Relaxed structures: Pd(111) on Hf-ended SrHfO3(101) (orthorhombic perovskite structure)

The metal film is strained to fit the substrate, and the learned potential PET-MAD placed it. DFT then relaxed the substrate's upper half and the film's two nearest planes, with the rest of the film rigid.

The substrate's slab alone (24 Hf, 72 O and 24 Sr atoms), relaxed in r2SCAN+rVV10:
120
Lattice="0 -8.1393 0 16.3127 0 0 0 0 30.5467" pbc="T T F"
O 6.045 -7.808 5.519
O 14.201 -7.808 5.519
O 6.045 -4.402 5.519
O 14.201 -4.402 5.519
O 2.281 -3.724 5.5
O 10.437 -3.724 5.5
O 2.281 -0.348 5.5
O 10.438 -0.348 5.5
Sr 0.369 -2.035 5.574
Sr 4.061 -2.036 5.59
Sr 8.526 -2.035 5.574
Sr 12.217 -2.036 5.59
Sr 4.154 -6.105 5.717
Sr 7.92 -6.105 5.688
Sr 12.31 -6.105 5.717
Sr 16.077 -6.105 5.688
O 1.788 -6.105 7.154
O 9.945 -6.105 7.154
O 0.062 -3.698 7.348
O 8.219 -3.698 7.348
O 0.062 -0.373 7.348
O 8.219 -0.373 7.348
O 5.749 -2.035 7.35
O 13.905 -2.035 7.35
Hf 2.1 -8.119 7.498
Hf 10.256 -8.119 7.498
Hf 2.1 -4.091 7.498
Hf 6.171 -4.058 7.513
Hf 10.256 -4.091 7.498
Hf 14.327 -4.058 7.513
Hf 6.171 -0.013 7.513
Hf 14.327 -0.013 7.513
O 4.136 -7.763 7.739
O 12.293 -7.763 7.739
O 4.136 -4.447 7.739
O 12.293 -4.447 7.739
O 6.572 -6.105 7.79
O 14.728 -6.105 7.79
O 2.399 -2.035 7.832
O 10.555 -2.035 7.832
Sr 0.141 -2.035 9.475
Sr 4.247 -2.035 9.549
Sr 8.297 -2.035 9.475
Sr 12.403 -2.035 9.549
O 1.866 -7.838 9.585
O 10.022 -7.838 9.585
O 1.866 -4.372 9.585
O 10.022 -4.372 9.585
O 6.409 -3.755 9.592
O 14.565 -3.755 9.592
O 6.409 -0.316 9.592
O 14.565 -0.316 9.592
Sr 4.013 -6.105 9.701
Sr 8.139 -6.105 9.743
Sr 12.169 -6.105 9.701
Sr 16.295 -6.105 9.743
O 5.948 -6.104 11.267
O 14.104 -6.104 11.267
O 4.13 -3.784 11.392
O 12.287 -3.784 11.392
O 1.767 -2.034 11.365
O 9.923 -2.034 11.365
O 4.131 -0.284 11.391
O 12.287 -0.284 11.391
Hf 2.082 -4.062 11.611
Hf 6.18 -4.064 11.605
Hf 10.239 -4.062 11.611
Hf 14.337 -4.064 11.605
Hf 2.082 -0.006 11.611
Hf 6.18 -0.004 11.605
Hf 10.239 -0.006 11.611
Hf 14.337 -0.004 11.605
O 0.053 -7.83 11.862
O 8.209 -7.83 11.862
O 2.426 -6.104 11.901
O 10.583 -6.104 11.901
O 0.053 -4.377 11.862
O 8.209 -4.377 11.862
O 6.386 -2.034 12.01
O 14.542 -2.034 12.01
O 5.926 -7.823 13.66
O 14.083 -7.823 13.66
O 5.925 -4.379 13.66
O 14.081 -4.379 13.66
O 2.293 -3.724 13.673
O 10.45 -3.724 13.673
Sr 4.247 -2.034 13.676
Sr 12.404 -2.034 13.676
O 2.293 -0.345 13.673
O 10.449 -0.345 13.673
Sr 0.014 -6.103 13.838
Sr 8.171 -6.103 13.838
Sr 0.102 -2.034 13.752
Sr 8.259 -2.034 13.752
Sr 4.054 -6.103 13.876
Sr 12.21 -6.103 13.876
O 2.03 -6.103 15.45
O 10.187 -6.103 15.45
O 0.045 -4.026 15.396
O 8.202 -4.026 15.396
O 6.149 -2.033 15.4
O 14.306 -2.033 15.4
O 0.045 -0.04 15.395
O 8.202 -0.04 15.395
Hf 6.145 -8.102 15.587
Hf 14.302 -8.102 15.587
Hf 6.145 -4.102 15.588
Hf 14.302 -4.102 15.588
Hf 2.103 -4.004 15.609
Hf 10.259 -4.004 15.609
Hf 2.103 -0.063 15.608
Hf 10.259 -0.063 15.608
O 4.123 -8.089 15.781
O 12.279 -8.089 15.781
O 4.123 -4.116 15.782
O 12.279 -4.116 15.782
O 6.286 -6.102 15.916
O 14.442 -6.102 15.916
O 2.033 -2.033 16.039
O 10.19 -2.033 16.039

The strained film alone (84 Pd atoms), relaxed in r2SCAN+rVV10:
84
Lattice="0 -8.1393 0 16.3127 0 0 0 0 30.5467" pbc="T T F"
Pd 0.668 -8.126 18.222
Pd 5.329 -7.738 18.222
Pd 9.989 -7.35 18.222
Pd 14.65 -6.963 18.222
Pd 2.998 -6.575 18.222
Pd 7.659 -6.188 18.222
Pd 12.32 -5.8 18.222
Pd 0.668 -5.412 18.222
Pd 5.329 -5.025 18.222
Pd 9.989 -4.637 18.222
Pd 14.65 -4.25 18.222
Pd 2.998 -3.862 18.222
Pd 7.659 -3.475 18.222
Pd 12.32 -3.087 18.222
Pd 0.668 -2.699 18.222
Pd 5.329 -2.312 18.222
Pd 9.989 -1.924 18.222
Pd 14.65 -1.537 18.222
Pd 2.998 -1.149 18.222
Pd 7.659 -0.761 18.222
Pd 12.32 -0.374 18.222
Pd 3.777 -8.01 20.528
Pd 8.438 -7.622 20.528
Pd 13.098 -7.235 20.528
Pd 1.447 -6.847 20.528
Pd 6.107 -6.46 20.528
Pd 10.768 -6.072 20.528
Pd 15.429 -5.685 20.528
Pd 3.777 -5.297 20.528
Pd 8.438 -4.909 20.528
Pd 13.098 -4.522 20.528
Pd 1.447 -4.134 20.528
Pd 6.107 -3.747 20.528
Pd 10.768 -3.359 20.528
Pd 15.429 -2.971 20.528
Pd 3.777 -2.584 20.528
Pd 8.438 -2.196 20.528
Pd 13.098 -1.809 20.528
Pd 1.447 -1.421 20.528
Pd 6.107 -1.034 20.528
Pd 10.768 -0.646 20.528
Pd 15.429 -0.258 20.528
Pd 6.895 -7.866 22.807
Pd 11.556 -7.478 22.807
Pd 16.217 -7.09 22.807
Pd 4.565 -6.703 22.807
Pd 9.226 -6.315 22.807
Pd 13.886 -5.928 22.807
Pd 2.234 -5.54 22.807
Pd 6.895 -5.152 22.807
Pd 11.556 -4.765 22.807
Pd 16.217 -4.377 22.807
Pd 4.565 -3.99 22.807
Pd 9.226 -3.602 22.807
Pd 13.886 -3.215 22.807
Pd 2.234 -2.827 22.807
Pd 6.895 -2.439 22.807
Pd 11.556 -2.052 22.807
Pd 16.217 -1.664 22.807
Pd 4.565 -1.277 22.807
Pd 9.226 -0.889 22.807
Pd 13.886 -0.502 22.807
Pd 2.234 -0.114 22.807
Pd 5.342 -7.995 25.054
Pd 10.002 -7.607 25.054
Pd 14.663 -7.22 25.054
Pd 3.011 -6.832 25.054
Pd 7.672 -6.444 25.054
Pd 12.333 -6.057 25.054
Pd 0.681 -5.669 25.054
Pd 5.342 -5.282 25.054
Pd 10.002 -4.894 25.054
Pd 14.663 -4.506 25.054
Pd 3.011 -4.119 25.054
Pd 7.672 -3.731 25.054
Pd 12.333 -3.344 25.054
Pd 0.681 -2.956 25.054
Pd 5.342 -2.569 25.054
Pd 10.002 -2.181 25.054
Pd 14.663 -1.793 25.054
Pd 3.011 -1.406 25.054
Pd 7.672 -1.018 25.054
Pd 12.333 -0.631 25.054
Pd 0.681 -0.243 25.054
